Relaxed structures: Fm-3m SrTe(100) on Pm-3m LaAlO3(100)

5 cells of SrTe(100) on 8 of LaAlO3(100), with [031] along [011]; the film is strained by +1.1% and +1.1% in the plane and −0.1% along its normal. The learned potential PET-MAD placed the film on the substrate, for up to three pairs of terminations. DFT then relaxed up to 6 Å on each side of the interface, with the rest of the substrate held and the rest of the film rigid, and the same atoms of each slab alone.

The interface (40 Al, 40 La, 120 O, 30 Sr and 30 Te atoms), relaxed in r2SCAN+rVV10:
260
Lattice="7.5497 7.5497 0 -7.5497 7.5497 0 0 0 50.4" pbc="T T F"
O 0.111 2.016 6.647
O -3.888 5.53 6.646
O 0.109 5.532 6.647
O 3.662 5.53 6.646
O -3.887 9.569 6.646
O 0.111 9.566 6.647
O 3.663 9.569 6.646
O 0.109 13.082 6.647
Al -1.887 1.917 6.701
O -1.886 3.774 6.747
Al -1.887 5.633 6.701
O -1.888 7.549 6.658
O 5.662 7.549 6.658
Al -1.887 9.467 6.701
O -1.886 11.324 6.747
Al -1.887 13.183 6.701
Al -5.664 5.838 6.807
Al 1.886 5.838 6.807
Al -5.663 9.262 6.806
Al 1.887 9.262 6.806
O -5.662 7.55 6.936
O 1.888 7.55 6.936
La -3.708 3.777 8.522
La -0.067 3.776 8.522
O 1.887 5.41 8.55
O -1.889 5.715 8.543
O 5.661 5.715 8.543
La -3.701 7.551 8.528
La -0.074 7.551 8.527
La 3.849 7.551 8.528
La 7.475 7.551 8.527
O -1.889 9.38 8.543
O 5.661 9.38 8.543
La -3.708 11.326 8.522
La -0.067 11.325 8.522
O 1.887 12.959 8.55
O 1.887 2.134 8.55
O 1.887 9.683 8.55
O -5.663 7.548 10.316
O 1.886 7.548 10.316
O -0.007 1.874 10.431
Al 1.888 1.913 10.434
O -1.888 3.774 10.401
Al 1.888 5.634 10.434
O -3.768 5.678 10.431
O -0.007 5.672 10.431
O 3.781 5.678 10.431
O -3.768 9.418 10.431
O -0.007 9.423 10.431
O 3.782 9.418 10.431
Al 1.888 9.463 10.434
O -1.889 11.323 10.401
O -0.007 13.222 10.431
Al 1.888 13.184 10.434
Al -1.887 5.668 10.451
Al 5.662 5.668 10.451
O -1.883 7.549 10.461
O 5.666 7.549 10.461
Al -1.887 9.429 10.452
Al 5.662 9.429 10.452
O 1.892 3.774 10.567
O 1.892 11.323 10.567
La 0 0 12.314
O -1.887 1.887 12.314
O 1.887 1.887 12.314
La -3.775 3.775 12.314
La 0 3.775 12.314
La 3.775 3.775 12.314
O -5.662 5.662 12.314
O -1.887 5.662 12.314
O 1.887 5.662 12.314
O 5.662 5.662 12.314
La -3.775 7.55 12.314
La 0 7.55 12.314
La 3.775 7.55 12.314
O -1.887 9.437 12.314
O 1.887 9.437 12.314
La 0 11.325 12.314
Al -1.887 1.887 14.201
O 0 1.887 14.201
Al 1.887 1.887 14.201
O -1.887 3.775 14.201
O 1.887 3.775 14.201
Al -5.662 5.662 14.201
O -3.775 5.662 14.201
Al -1.887 5.662 14.201
O 0 5.662 14.201
Al 1.887 5.662 14.201
O 3.775 5.662 14.201
Al 5.662 5.662 14.201
O -5.662 7.55 14.201
O -1.887 7.55 14.201
O 1.887 7.55 14.201
O 5.662 7.55 14.201
O -3.775 9.437 14.201
Al -1.887 9.437 14.201
O 0 9.437 14.201
Al 1.887 9.437 14.201
O 3.775 9.437 14.201
O -1.887 11.325 14.201
O 1.887 11.325 14.201
O 0 13.212 14.201
La 0 0 16.089
O -1.887 1.887 16.089
O 1.887 1.887 16.089
La -3.775 3.775 16.089
La 0 3.775 16.089
La 3.775 3.775 16.089
O -5.662 5.662 16.089
O -1.887 5.662 16.089
O 1.887 5.662 16.089
O 5.662 5.662 16.089
La -3.775 7.55 16.089
La 0 7.55 16.089
La 3.775 7.55 16.089
O -1.887 9.437 16.089
O 1.887 9.437 16.089
La 0 11.325 16.089
Al -1.887 1.887 17.976
O 0 1.887 17.976
Al 1.887 1.887 17.976
O -1.887 3.775 17.976
O 1.887 3.775 17.976
Al -5.662 5.662 17.976
O -3.775 5.662 17.976
Al -1.887 5.662 17.976
O 0 5.662 17.976
Al 1.887 5.662 17.976
O 3.775 5.662 17.976
Al 5.662 5.662 17.976
O -5.662 7.55 17.976
O -1.887 7.55 17.976
O 1.887 7.55 17.976
O 5.662 7.55 17.976
O -3.775 9.437 17.976
Al -1.887 9.437 17.976
O 0 9.437 17.976
Al 1.887 9.437 17.976
O 3.775 9.437 17.976
O -1.887 11.325 17.976
O 1.887 11.325 17.976
O 0 13.212 17.976
O 5.653 5.679 19.846
La 3.791 7.541 19.836
La 7.544 7.548 19.845
La 3.76 11.314 19.849
O -1.814 1.903 19.855
O 1.82 1.956 19.866
La 0.009 3.759 19.878
La 3.765 3.781 19.883
O -5.568 5.576 19.895
O 1.872 5.581 19.874
O -1.945 5.708 19.887
La -3.79 7.547 19.856
La 0.002 7.567 19.881
O -1.803 9.355 19.903
O 1.805 9.55 19.877
La 0 11.328 19.88
O 1.856 7.581 21.549
O -5.701 7.515 21.603
O -3.797 9.358 21.592
O 3.803 9.401 21.572
Al -1.86 5.651 21.731
O 3.779 5.713 21.71
O 5.716 7.557 21.711
O -1.893 11.319 21.671
Al -1.86 13.194 21.735
O 0.017 13.201 21.683
Al -1.878 1.917 21.753
O -0.006 1.939 21.823
O -1.978 3.799 21.77
O -0.028 5.565 21.778
Al -5.66 5.664 21.838
Al 1.849 5.704 21.764
Al -5.661 9.411 21.758
Al -1.913 9.435 21.812
Al 1.925 9.452 21.773
O 1.961 3.774 21.92
O 1.959 11.345 21.935
O -3.733 5.716 22.017
O -1.815 7.497 21.96
O 0.012 9.493 21.966
La 3.77 7.508 23.442
La -0.025 0.04 23.514
La -3.642 3.671 23.646
O 1.87 6.002 23.595
La -3.813 7.665 23.635
O -5.647 9.102 23.61
O 2.24 9.247 23.615
O -2.253 9.514 23.641
O -1.855 13.219 23.618
La 3.823 3.838 23.668
O 5.499 9.379 23.666
La -0.028 11.341 23.729
La 0.282 3.831 23.843
O -5.867 5.873 23.819
La 0.129 7.749 23.823
O -1.753 5.223 24.377
O 2.161 3.792 25.109
O -0.004 9.605 25.084
Sr -1.754 5.189 26.883
Te -0.329 1.915 26.969
Te 2.859 11.129 27.034
Te -1.797 12.67 27.021
Te 1.254 6.696 27.138
Te -3.363 8.088 27.053
Sr -6.254 6.485 27.215
Sr 2.605 3.571 27.294
Sr -0.298 9.642 27.306
Sr 4.252 8.123 27.41
Sr -0.262 2.068 30.437
Te -1.765 5.067 30.415
Te -6.31 6.579 30.474
Sr 1.206 6.585 30.475
Sr -3.273 8.074 30.456
Sr 2.786 11.14 30.462
Sr -1.782 12.606 30.466
Te 2.751 3.556 30.562
Te 4.265 8.095 30.561
Te -0.258 9.627 30.575
Te -0.26 2.054 33.817
Sr 2.759 3.564 33.817
Sr -1.77 5.074 33.817
Sr -6.3 6.584 33.817
Te 1.249 6.584 33.817
Te -3.28 8.094 33.817
Sr 4.269 8.094 33.817
Sr -0.261 9.604 33.817
Te 2.759 11.114 33.817
Te -1.77 12.624 33.817
Sr -0.26 2.054 37.153
Te 2.759 3.564 37.153
Te -1.77 5.074 37.153
Te -6.3 6.584 37.153
Sr 1.249 6.584 37.153
Sr -3.28 8.094 37.153
Te 4.269 8.094 37.153
Te -0.261 9.604 37.153
Sr 2.759 11.114 37.153
Sr -1.77 12.624 37.153
Te -0.258 2.059 40.452
Sr 2.767 3.569 40.494
Sr -1.763 5.079 40.494
Sr -6.293 6.589 40.494
Te 1.252 6.589 40.452
Te -3.278 8.099 40.452
Sr 4.277 8.098 40.494
Sr -0.253 9.608 40.494
Te 2.762 11.119 40.452
Te -1.768 12.629 40.452
Sr -0.255 2.055 43.699
Sr 1.255 6.585 43.699
Sr -3.275 8.095 43.699
Sr 2.765 11.115 43.699
Sr -1.765 12.625 43.699
Te 2.763 3.567 43.823
Te -1.767 5.077 43.823
Te -6.297 6.587 43.823
Te 4.273 8.097 43.823
Te -0.257 9.607 43.823

The strained slab of Fm-3m SrTe(100) alone (30 Sr and 30 Te atoms), relaxed in r2SCAN+rVV10:
60
Lattice="7.5497 7.5497 0 -7.5497 7.5497 0 0 0 30.24" pbc="T T F"
Te -0.243 2.046 6.783
Te 1.267 6.576 6.783
Te -3.263 8.086 6.783
Te 2.777 11.106 6.783
Te -1.753 12.616 6.783
Sr 2.779 3.554 6.906
Sr -1.751 5.063 6.906
Sr -6.281 6.573 6.906
Sr 4.289 8.083 6.906
Sr -0.241 9.593 6.906
Sr -0.243 2.045 10.111
Sr 1.266 6.575 10.111
Sr -3.263 8.085 10.111
Sr 2.777 11.104 10.111
Sr -1.753 12.614 10.111
Te 2.775 3.558 10.153
Te -1.755 5.067 10.153
Te -6.285 6.577 10.153
Te 4.285 8.087 10.153
Te -0.245 9.597 10.153
Te -0.246 2.044 13.451
Sr 2.774 3.554 13.451
Sr -1.756 5.064 13.451
Sr -6.285 6.573 13.451
Te 1.264 6.573 13.451
Te -3.265 8.083 13.451
Sr 4.284 8.083 13.451
Sr -0.246 9.593 13.451
Te 2.774 11.103 13.451
Te -1.756 12.613 13.451
Sr -0.246 2.044 16.788
Te 2.774 3.554 16.788
Te -1.756 5.064 16.788
Te -6.285 6.573 16.788
Sr 1.264 6.573 16.788
Sr -3.265 8.083 16.788
Te 4.284 8.083 16.788
Te -0.246 9.593 16.788
Sr 2.774 11.103 16.788
Sr -1.756 12.613 16.788
Te -0.243 2.049 20.086
Sr 2.782 3.558 20.128
Sr -1.748 5.068 20.128
Sr -6.278 6.578 20.128
Te 1.267 6.578 20.086
Te -3.263 8.088 20.086
Sr 4.292 8.088 20.128
Sr -0.238 9.598 20.128
Te 2.777 11.108 20.086
Te -1.753 12.618 20.086
Sr -0.24 2.045 23.333
Sr 1.27 6.574 23.333
Sr -3.26 8.084 23.333
Sr 2.779 11.104 23.333
Sr -1.75 12.614 23.333
Te 2.777 3.556 23.457
Te -1.752 5.066 23.457
Te -6.282 6.576 23.457
Te 4.287 8.086 23.457
Te -0.242 9.596 23.457

The interface (40 Al, 40 La, 120 O, 30 Sr and 30 Te atoms), relaxed in r2SCAN+rVV10:
260
Lattice="7.5497 7.5497 0 -7.5497 7.5497 0 0 0 51.2" pbc="T T F"
O -1.887 3.775 6.658
O -1.887 11.325 6.658
La -0.153 3.777 7.949
La -0.153 11.327 7.949
La -3.615 3.773 7.951
O -5.671 5.673 7.964
O 1.878 5.673 7.964
O -5.663 9.432 7.963
O 1.887 9.432 7.963
La -3.615 11.322 7.951
O -1.888 6.032 8.113
O 5.662 6.032 8.113
O -1.893 9.065 8.112
O 5.656 9.065 8.112
La -3.743 7.549 8.231
La -0.029 7.549 8.231
La 3.807 7.549 8.231
La 7.521 7.549 8.231
O -1.887 3.773 9.743
O -1.887 11.323 9.743
O 0 1.873 9.944
Al 1.887 1.929 9.894
Al 1.886 5.62 9.895
O -3.776 5.673 9.945
O -0.001 5.674 9.949
O 3.774 5.673 9.945
O -5.661 7.55 9.929
O 1.889 7.55 9.929
O -3.776 9.424 9.947
O 0 9.423 9.944
O 3.774 9.424 9.947
Al 1.887 9.479 9.894
O -0.001 13.224 9.949
Al 1.886 13.17 9.895
O 1.887 3.775 10.029
Al -1.888 5.685 9.974
Al 5.662 5.685 9.974
Al -1.888 9.412 9.973
Al 5.662 9.412 9.973
O 1.887 11.324 10.029
O -1.887 7.548 10.235
O 5.662 7.548 10.235
O -1.886 2.01 11.845
La 0.015 3.777 11.836
La 3.756 3.777 11.835
O -1.889 5.537 11.844
O -5.662 5.694 11.843
O 1.888 5.694 11.843
O -5.664 9.404 11.843
O 1.886 9.404 11.843
O -1.886 9.56 11.845
La 0.015 11.327 11.836
La 3.756 11.327 11.835
O -1.889 13.087 11.844
La -7.517 7.552 11.867
La -3.811 7.552 11.866
La 0.033 7.552 11.867
La 3.739 7.552 11.866
Al -1.887 1.887 13.732
O 0 1.887 13.732
Al 1.887 1.887 13.732
O -1.887 3.775 13.732
O 1.887 3.775 13.732
Al -5.662 5.662 13.732
O -3.775 5.662 13.732
Al -1.887 5.662 13.732
O 0 5.662 13.732
Al 1.887 5.662 13.732
O 3.775 5.662 13.732
Al 5.662 5.662 13.732
O -5.662 7.55 13.732
O -1.887 7.55 13.732
O 1.887 7.55 13.732
O 5.662 7.55 13.732
O -3.775 9.437 13.732
Al -1.887 9.437 13.732
O 0 9.437 13.732
Al 1.887 9.437 13.732
O 3.775 9.437 13.732
O -1.887 11.325 13.732
O 1.887 11.325 13.732
O 0 13.212 13.732
La 0 0 15.619
O -1.887 1.887 15.619
O 1.887 1.887 15.619
La -3.775 3.775 15.619
La 0 3.775 15.619
La 3.775 3.775 15.619
O -5.662 5.662 15.619
O -1.887 5.662 15.619
O 1.887 5.662 15.619
O 5.662 5.662 15.619
La -3.775 7.55 15.619
La 0 7.55 15.619
La 3.775 7.55 15.619
O -1.887 9.437 15.619
O 1.887 9.437 15.619
La 0 11.325 15.619
Al -1.887 1.887 17.506
O 0 1.887 17.506
Al 1.887 1.887 17.506
O -1.887 3.775 17.506
O 1.887 3.775 17.506
Al -5.662 5.662 17.506
O -3.775 5.662 17.506
Al -1.887 5.662 17.506
O 0 5.662 17.506
Al 1.887 5.662 17.506
O 3.775 5.662 17.506
Al 5.662 5.662 17.506
O -5.662 7.55 17.506
O -1.887 7.55 17.506
O 1.887 7.55 17.506
O 5.662 7.55 17.506
O -3.775 9.437 17.506
Al -1.887 9.437 17.506
O 0 9.437 17.506
Al 1.887 9.437 17.506
O 3.775 9.437 17.506
O -1.887 11.325 17.506
O 1.887 11.325 17.506
O 0 13.212 17.506
La 0 0 19.394
O -1.887 1.887 19.394
O 1.887 1.887 19.394
La -3.775 3.775 19.394
La 0 3.775 19.394
La 3.775 3.775 19.394
O -5.662 5.662 19.394
O -1.887 5.662 19.394
O 1.887 5.662 19.394
O 5.662 5.662 19.394
La -3.775 7.55 19.394
La 0 7.55 19.394
La 3.775 7.55 19.394
O -1.887 9.437 19.394
O 1.887 9.437 19.394
La 0 11.325 19.394
O 0.003 1.838 21.207
O -1.853 3.782 21.209
Al 1.895 5.684 21.245
O 3.765 5.694 21.206
Al -5.674 9.403 21.238
O -1.897 11.319 21.239
Al -1.872 1.906 21.298
O 1.882 3.772 21.29
O -3.782 5.641 21.306
Al -1.893 5.648 21.272
Al 5.64 5.645 21.304
O 0.021 5.691 21.276
O -5.636 7.506 21.27
O -1.901 7.553 21.293
O 1.877 7.592 21.293
O -3.781 9.434 21.29
O 0.009 9.425 21.304
O 3.773 9.434 21.35
Al -1.874 9.451 21.294
Al 1.878 9.483 21.293
O 1.869 11.327 21.285
Al 1.893 13.174 21.298
O 5.647 7.546 21.391
O -0.016 13.233 21.362
La 3.719 3.748 23.117
La 0.068 3.784 23.109
O -1.844 5.642 23.14
O 1.994 5.72 23.103
La -3.812 7.517 23.142
La 3.679 7.564 23.145
O -5.757 9.338 23.069
O -1.764 2.099 23.194
O 5.468 5.472 23.24
La -7.472 7.5 23.197
La 0.039 7.59 23.154
O -1.863 9.46 23.21
O 1.906 9.514 23.317
O 1.855 13.18 23.284
La 3.769 11.261 23.352
La 0.012 11.41 23.352
O 5.586 7.61 24.681
O 1.919 3.762 24.788
O -0.021 5.554 24.84
O -3.782 9.445 24.795
O -3.54 5.554 24.935
Al 1.834 5.626 24.915
Al -1.784 5.847 24.93
O 1.791 7.59 24.939
Al -5.618 9.451 24.854
Al -1.611 1.738 25.015
O -5.632 7.51 25.019
Al 5.429 5.915 25.079
Al -2.007 9.261 25.075
O -0.262 9.719 25.144
O 0.124 1.886 25.164
Al -5.305 5.672 25.229
O 1.887 11.346 25.201
O 3.676 5.673 25.328
O -1.8 7.539 25.328
Al 1.512 9.454 25.257
O -0.561 12.737 25.329
O 4.683 10.351 25.475
Sr -0.037 11.858 27.532
Te -2.996 10.349 27.766
Sr 4.425 10.603 27.845
Sr 1.219 1.362 27.969
Te -0.051 4.506 27.956
Sr 3.107 5.877 27.962
Te -4.737 5.993 27.977
Sr -1.506 7.444 27.995
Te 5.907 7.454 27.97
Te 1.576 8.928 27.962
Te 2.95 5.916 31.247
Te -6.104 8.968 31.231
Sr -3.052 10.458 31.215
Te 4.459 10.476 31.249
Te -0.087 11.96 31.181
Sr -0.087 4.43 31.257
Sr -4.654 5.907 31.268
Te -1.592 7.447 31.26
Sr 5.962 7.429 31.255
Sr 1.455 8.99 31.27
Te -0.078 4.423 34.565
Te -4.608 5.933 34.565
Sr 2.942 5.933 34.565
Sr -1.588 7.443 34.565
Te 5.962 7.443 34.565
Sr -6.118 8.953 34.565
Te 1.432 8.953 34.565
Te -3.098 10.463 34.565
Sr 4.452 10.463 34.565
Sr -0.078 11.973 34.565
Sr -0.078 4.423 37.901
Sr -4.608 5.933 37.901
Te 2.942 5.933 37.901
Te -1.588 7.443 37.901
Sr 5.962 7.443 37.901
Te -6.118 8.953 37.901
Sr 1.432 8.953 37.901
Sr -3.098 10.463 37.901
Te 4.452 10.463 37.901
Te -0.078 11.973 37.901
Te -0.076 4.428 41.2
Te -4.605 5.938 41.2
Sr 2.949 5.938 41.242
Sr -1.581 7.448 41.242
Te 5.964 7.448 41.2
Sr -6.11 8.958 41.242
Te 1.434 8.958 41.2
Te -3.095 10.468 41.2
Sr 4.459 10.468 41.242
Sr -0.071 11.977 41.242
Sr -0.073 4.424 44.447
Sr -4.603 5.934 44.447
Sr 5.967 7.444 44.447
Sr 1.437 8.954 44.447
Sr -3.093 10.464 44.447
Te 2.945 5.936 44.571
Te -1.585 7.446 44.571
Te -6.115 8.956 44.571
Te 4.455 10.466 44.571
Te -0.075 11.976 44.571

The interface (40 Al, 40 La, 120 O, 30 Sr and 30 Te atoms), relaxed in r2SCAN+rVV10:
260
Lattice="7.5497 7.5497 0 -7.5497 7.5497 0 0 0 51.84" pbc="T T F"
O -1.615 1.886 6.701
O -1.614 5.662 6.702
O -1.615 9.436 6.701
O -1.614 13.211 6.702
La -0.337 3.775 6.912
La -0.336 7.55 6.912
La 7.214 7.55 6.912
La -0.337 11.325 6.912
O 1.813 3.774 8.394
O -5.739 7.55 8.393
O 1.81 7.55 8.393
O 1.813 11.323 8.394
O 0.097 1.887 8.547
Al -2.045 5.664 8.544
O 0.097 5.66 8.547
Al 5.505 5.664 8.544
Al -2.044 9.438 8.545
O 0.097 9.437 8.547
Al 5.506 9.438 8.545
O 0.097 13.209 8.547
O -1.833 3.775 8.685
Al -5.607 5.662 8.73
Al 1.943 5.662 8.73
O -1.831 7.55 8.686
O 5.719 7.55 8.686
Al -5.606 9.437 8.731
Al 1.943 9.437 8.731
O -1.833 11.325 8.685
O -3.816 5.665 8.785
O 3.733 5.665 8.785
O -3.816 9.438 8.786
O 3.734 9.438 8.786
O -1.842 1.887 10.498
O 1.842 1.884 10.531
La -3.738 3.779 10.475
La -0.037 3.778 10.51
O -1.843 5.66 10.498
O 1.843 5.661 10.531
La -3.74 7.552 10.476
La -0.035 7.554 10.51
La 3.81 7.552 10.476
La 7.515 7.554 10.51
O -1.842 9.437 10.498
O 1.842 9.433 10.531
La -3.738 11.328 10.475
La -0.037 11.328 10.51
O -1.843 13.21 10.498
O 1.843 13.211 10.531
Al -1.887 1.887 12.396
O 0 1.887 12.396
Al 1.887 1.887 12.396
O -1.887 3.775 12.396
O 1.887 3.775 12.396
Al -5.662 5.662 12.396
O -3.775 5.662 12.396
Al -1.887 5.662 12.396
O 0 5.662 12.396
Al 1.887 5.662 12.396
O 3.775 5.662 12.396
Al 5.662 5.662 12.396
O -5.662 7.55 12.396
O -1.887 7.55 12.396
O 1.887 7.55 12.396
O 5.662 7.55 12.396
O -3.775 9.437 12.396
Al -1.887 9.437 12.396
O 0 9.437 12.396
Al 1.887 9.437 12.396
O 3.775 9.437 12.396
O -1.887 11.325 12.396
O 1.887 11.325 12.396
O 0 13.212 12.396
La 0 0 14.284
O -1.887 1.887 14.284
O 1.887 1.887 14.284
La -3.775 3.775 14.284
La 0 3.775 14.284
La 3.775 3.775 14.284
O -5.662 5.662 14.284
O -1.887 5.662 14.284
O 1.887 5.662 14.284
O 5.662 5.662 14.284
La -3.775 7.55 14.284
La 0 7.55 14.284
La 3.775 7.55 14.284
O -1.887 9.437 14.284
O 1.887 9.437 14.284
La 0 11.325 14.284
Al -1.887 1.887 16.171
O 0 1.887 16.171
Al 1.887 1.887 16.171
O -1.887 3.775 16.171
O 1.887 3.775 16.171
Al -5.662 5.662 16.171
O -3.775 5.662 16.171
Al -1.887 5.662 16.171
O 0 5.662 16.171
Al 1.887 5.662 16.171
O 3.775 5.662 16.171
Al 5.662 5.662 16.171
O -5.662 7.55 16.171
O -1.887 7.55 16.171
O 1.887 7.55 16.171
O 5.662 7.55 16.171
O -3.775 9.437 16.171
Al -1.887 9.437 16.171
O 0 9.437 16.171
Al 1.887 9.437 16.171
O 3.775 9.437 16.171
O -1.887 11.325 16.171
O 1.887 11.325 16.171
O 0 13.212 16.171
La 0 0 18.058
O -1.887 1.887 18.058
O 1.887 1.887 18.058
La -3.775 3.775 18.058
La 0 3.775 18.058
La 3.775 3.775 18.058
O -5.662 5.662 18.058
O -1.887 5.662 18.058
O 1.887 5.662 18.058
O 5.662 5.662 18.058
La -3.775 7.55 18.058
La 0 7.55 18.058
La 3.775 7.55 18.058
O -1.887 9.437 18.058
O 1.887 9.437 18.058
La 0 11.325 18.058
Al -1.872 5.667 19.935
O 0.014 5.66 19.948
Al 1.886 5.66 19.948
O 3.767 5.655 19.931
O -1.876 7.551 19.934
O -3.783 9.433 19.927
Al -1.883 9.433 19.942
Al 1.895 9.435 19.925
O 3.771 9.437 19.882
Al 5.65 9.44 19.941
O -1.882 11.321 19.944
O 1.884 11.325 19.942
Al -1.891 13.205 19.936
O -0.006 1.887 19.98
Al 1.881 1.893 19.96
O -1.892 3.78 19.954
O 1.887 3.779 19.963
O -3.776 5.67 19.952
O -5.671 7.546 19.991
O 1.889 7.542 19.956
O 5.655 7.543 19.951
O 0.008 9.436 19.971
O -0.001 13.212 19.965
Al 1.883 13.206 19.956
La -3.783 3.817 21.82
La 3.72 3.763 21.843
O 5.59 5.643 21.817
O -1.868 5.685 21.808
La 3.751 7.504 21.817
La -3.81 7.558 21.832
O -1.947 9.438 21.823
O 1.988 9.425 21.794
O 5.534 9.427 21.818
La 0.053 3.784 21.913
O 1.937 5.681 21.89
La 0.04 7.509 21.88
La -7.532 7.556 21.876
O -5.612 9.483 21.868
La 0.011 11.341 21.858
O 1.925 13.143 21.871
O 0.022 9.438 23.543
Al -1.892 1.899 23.606
O -0.094 1.874 23.565
O -0.009 5.646 23.645
Al -1.797 5.678 23.605
O -5.608 7.561 23.57
Al -1.788 9.421 23.618
Al 1.832 9.439 23.574
Al -1.854 13.195 23.619
O -0.071 13.224 23.562
O 1.941 3.75 23.734
Al 1.681 1.861 23.835
O -1.984 3.772 23.848
O 3.857 5.61 23.839
O -3.63 5.711 23.758
O 1.951 7.586 23.805
O 1.938 11.282 23.761
Al 1.708 13.219 23.8
Al 1.775 5.656 23.947
O -1.901 7.56 23.91
O 5.535 7.561 23.879
O -3.653 9.413 23.872
O 3.751 9.46 23.872
O -1.934 11.3 23.934
La 3.588 3.687 25.439
La -4.005 7.524 25.416
La 3.666 7.566 25.531
La 3.617 11.433 25.505
O -5.447 5.789 25.556
O -5.572 9.283 25.668
O 2.227 5.576 25.836
O 3.52 9.521 26.625
Sr 0.851 0.891 27.669
Te 5.405 6.561 28.249
Sr 2.067 5.341 28.319
Te -0.782 3.725 28.353
Te -3.437 9.711 28.392
Te -4.937 5.31 28.646
Te 0.827 8.291 28.604
Sr -0.394 11.318 28.612
Sr -2.007 6.724 28.908
Sr 3.895 9.671 28.865
Sr -0.562 3.644 31.84
Te 2.426 5.203 31.781
Sr 5.47 6.696 31.82
Te -6.645 8.231 31.761
Sr -3.661 9.747 31.837
Sr -5.129 5.252 31.926
Sr 0.935 8.22 31.921
Te -0.593 11.249 31.873
Te -2.084 6.72 32.021
Te 3.952 9.714 32.038
Te -0.591 3.69 35.219
Te -5.121 5.2 35.219
Sr 2.428 5.2 35.219
Sr -2.101 6.71 35.219
Te 5.448 6.71 35.219
Sr -6.631 8.22 35.219
Te 0.919 8.22 35.219
Te -3.611 9.729 35.219
Sr 3.938 9.729 35.219
Sr -0.591 11.239 35.219
Sr -0.591 3.69 38.556
Sr -5.121 5.2 38.556
Te 2.428 5.2 38.556
Te -2.101 6.71 38.556
Sr 5.448 6.71 38.556
Te -6.631 8.22 38.556
Sr 0.919 8.22 38.556
Sr -3.611 9.729 38.556
Te 3.938 9.729 38.556
Te -0.591 11.239 38.556
Te -0.589 3.695 41.854
Te -5.119 5.205 41.854
Sr 2.436 5.204 41.896
Sr -2.094 6.714 41.896
Te 5.451 6.715 41.854
Sr -6.624 8.224 41.896
Te 0.921 8.225 41.854
Te -3.609 9.735 41.854
Sr 3.946 9.734 41.896
Sr -0.584 11.244 41.896
Sr -0.586 3.691 45.102
Sr -5.116 5.201 45.102
Sr 5.454 6.711 45.102
Sr 0.924 8.22 45.102
Sr -3.606 9.73 45.102
Te 2.432 5.202 45.225
Te -2.098 6.712 45.225
Te -6.628 8.222 45.225
Te 3.942 9.732 45.225
Te -0.588 11.242 45.225
